Relaxed structures from a DFT study of CH adsorbed on Si-terminated hexagonal MoSi2(10-11)

They can include metastable forms and reference structures, such as a clean host or a free molecule. Learned potentials proposed many of the starting structures, and made any amorphous part.

A slab (CHMo18Si42), relaxed in rev-vdW-DF2 with the first 27 atoms held:
62
Lattice="10.3614 0 0 -1.1248 10.3002 0 0 0 22.5" pbc="T T F"
Si 4.466 0.665 6
Si 9.451 2.389 6.018
Si 7.545 4.098 6
Si 2.169 5.822 6.018
Si 0.262 7.532 6
Si 5.248 9.255 6.018
Si 1.502 1.751 6.596
Si 4.58 5.184 6.596
Si 7.659 8.617 6.596
Si 7.383 1.099 7.139
Mo 5.476 2.832 7.148
Si 0.1 4.532 7.139
Mo 8.555 6.265 7.148
Si 3.179 7.965 7.139
Mo 1.273 9.699 7.148
Mo 9.818 0.487 7.717
Mo 2.536 3.92 7.717
Mo 5.614 7.354 7.717
Si 3.408 1.566 8.296
Mo 8.417 3.292 8.287
Si 6.487 4.999 8.296
Mo 1.134 6.726 8.287
Si -0.796 8.433 8.296
Mo 4.213 10.159 8.287
Si 0.491 2.657 8.839
Si 3.57 6.09 8.839
Si 6.649 9.524 8.839
Si 1.395 0.365 9.377
Si 6.356 2.114 9.437
Si 4.469 3.805 9.38
Si 9.444 5.537 9.432
Si 7.563 7.232 9.36
Si 2.152 8.972 9.427
Si 4.554 8.337 10.043
Si 8.755 1.48 10.079
Si 1.48 4.901 10.064
Mo 2.348 2.545 10.476
Mo 5.419 6.003 10.481
Mo 8.501 9.429 10.494
Si 4.289 0.82 10.629
Si 7.348 4.28 10.604
Si 0.075 7.712 10.596
Mo 6.733 0.168 11.134
Mo 9.776 3.629 11.161
Mo 2.512 7.025 11.165
Mo 5.255 3.073 11.639
Mo 8.333 6.488 11.621
Mo 1.076 9.925 11.62
Si 0.365 1.314 11.784
Si 3.345 4.67 11.803
Si 6.493 8.135 11.765
Si 7.651 2.415 12.244
Si 0.381 5.835 12.226
Si 3.422 9.18 12.24
Si 8.914 0.127 12.839
Si 3.209 1.749 12.84
Si 1.469 3.455 12.848
Si 6.277 5.246 12.846
Si 4.472 6.881 12.834
Si 9.401 8.579 12.842
C 5.141 8.822 13.011
H 5.431 9.134 14.021

A slab (CHMo18Si42), relaxed in rev-vdW-DF2 with the first 27 atoms held:
62
Lattice="10.3614 0 0 -1.1248 10.3002 0 0 0 22.5" pbc="T T F"
Si 4.466 0.665 6
Si 9.451 2.389 6.018
Si 7.545 4.098 6
Si 2.169 5.822 6.018
Si 0.262 7.532 6
Si 5.248 9.255 6.018
Si 1.502 1.751 6.596
Si 4.58 5.184 6.596
Si 7.659 8.617 6.596
Si 7.383 1.099 7.139
Mo 5.476 2.832 7.148
Si 0.1 4.532 7.139
Mo 8.555 6.265 7.148
Si 3.179 7.965 7.139
Mo 1.273 9.699 7.148
Mo 9.818 0.487 7.717
Mo 2.536 3.92 7.717
Mo 5.614 7.354 7.717
Si 3.408 1.566 8.296
Mo 8.417 3.292 8.287
Si 6.487 4.999 8.296
Mo 1.134 6.726 8.287
Si -0.796 8.433 8.296
Mo 4.213 10.159 8.287
Si 0.491 2.657 8.839
Si 3.57 6.09 8.839
Si 6.649 9.524 8.839
Si 4.454 3.804 9.35
Si 1.393 0.372 9.366
Si 6.357 2.106 9.43
Si 9.443 5.548 9.424
Si 7.544 7.242 9.376
Si 2.162 8.959 9.432
Si 8.764 1.482 10.065
Si 1.494 4.921 10.083
Si 4.574 8.333 10.093
Mo 2.352 2.558 10.475
Mo 5.433 5.962 10.506
Mo 8.489 9.431 10.485
Si 4.264 0.835 10.572
Si 7.353 4.237 10.572
Si 0.082 7.715 10.594
Mo 9.795 3.647 11.141
Mo 6.693 0.204 11.167
Mo 2.522 7.063 11.205
Mo 5.217 3.026 11.608
Mo 8.35 6.499 11.598
Mo 1.043 9.932 11.605
Si 3.376 4.697 11.842
Si 0.296 1.288 11.852
Si 6.456 8.153 11.864
Si 0.381 5.837 12.225
Si 3.461 9.32 12.231
Si 7.669 2.451 12.357
Si 8.755 0.044 12.849
Si 3.184 1.738 12.848
Si 1.457 3.436 12.82
Si 4.624 6.809 12.847
Si 9.373 8.617 12.826
Si 6.498 5.266 12.949
C 6.471 3.436 13.397
H 6.105 3.12 14.379

A slab (CHMo18Si42), relaxed in rev-vdW-DF2 with the first 27 atoms held:
62
Lattice="10.3614 0 0 -1.1248 10.3002 0 0 0 22.5" pbc="T T F"
Si 4.466 0.665 6
Si 9.451 2.389 6.018
Si 7.545 4.098 6
Si 2.169 5.822 6.018
Si 0.262 7.532 6
Si 5.248 9.255 6.018
Si 1.502 1.751 6.596
Si 4.58 5.184 6.596
Si 7.659 8.617 6.596
Si 7.383 1.099 7.139
Mo 5.476 2.832 7.148
Si 0.1 4.532 7.139
Mo 8.555 6.265 7.148
Si 3.179 7.965 7.139
Mo 1.273 9.699 7.148
Mo 9.818 0.487 7.717
Mo 2.536 3.92 7.717
Mo 5.614 7.354 7.717
Si 3.408 1.566 8.296
Mo 8.417 3.292 8.287
Si 6.487 4.999 8.296
Mo 1.134 6.726 8.287
Si -0.796 8.433 8.296
Mo 4.213 10.159 8.287
Si 0.491 2.657 8.839
Si 3.57 6.09 8.839
Si 6.649 9.524 8.839
Si 1.393 0.373 9.373
Si 6.374 2.112 9.43
Si 4.466 3.8 9.376
Si 9.438 5.531 9.443
Si 7.546 7.243 9.364
Si 2.165 8.975 9.416
Si 8.782 1.49 10.086
Si 1.458 4.918 10.126
Si 4.572 8.342 10.068
Mo 2.336 2.554 10.511
Mo 5.409 5.982 10.488
Si 0.054 7.703 10.546
Mo 8.511 9.436 10.474
Si 4.282 0.832 10.571
Si 7.376 4.288 10.6
Mo 6.717 0.189 11.18
Mo 9.788 3.616 11.24
Mo 2.486 7.065 11.155
Mo 5.268 3.038 11.613
Mo 8.325 6.526 11.583
Mo 1.076 9.888 11.601
Si 0.343 1.243 11.831
Si 3.435 4.762 11.817
Si 6.447 8.138 11.809
Si 7.647 2.404 12.227
Si 3.486 9.245 12.213
Si 0.361 5.984 12.333
Si 6.328 5.175 12.834
Si 9.414 8.596 12.813
Si 7.651 10.298 12.818
Si 3.354 1.58 12.869
Si 1.784 3.333 12.937
Si 4.547 6.865 12.852
C 0.292 4.363 13.226
H -0.273 4.292 14.161
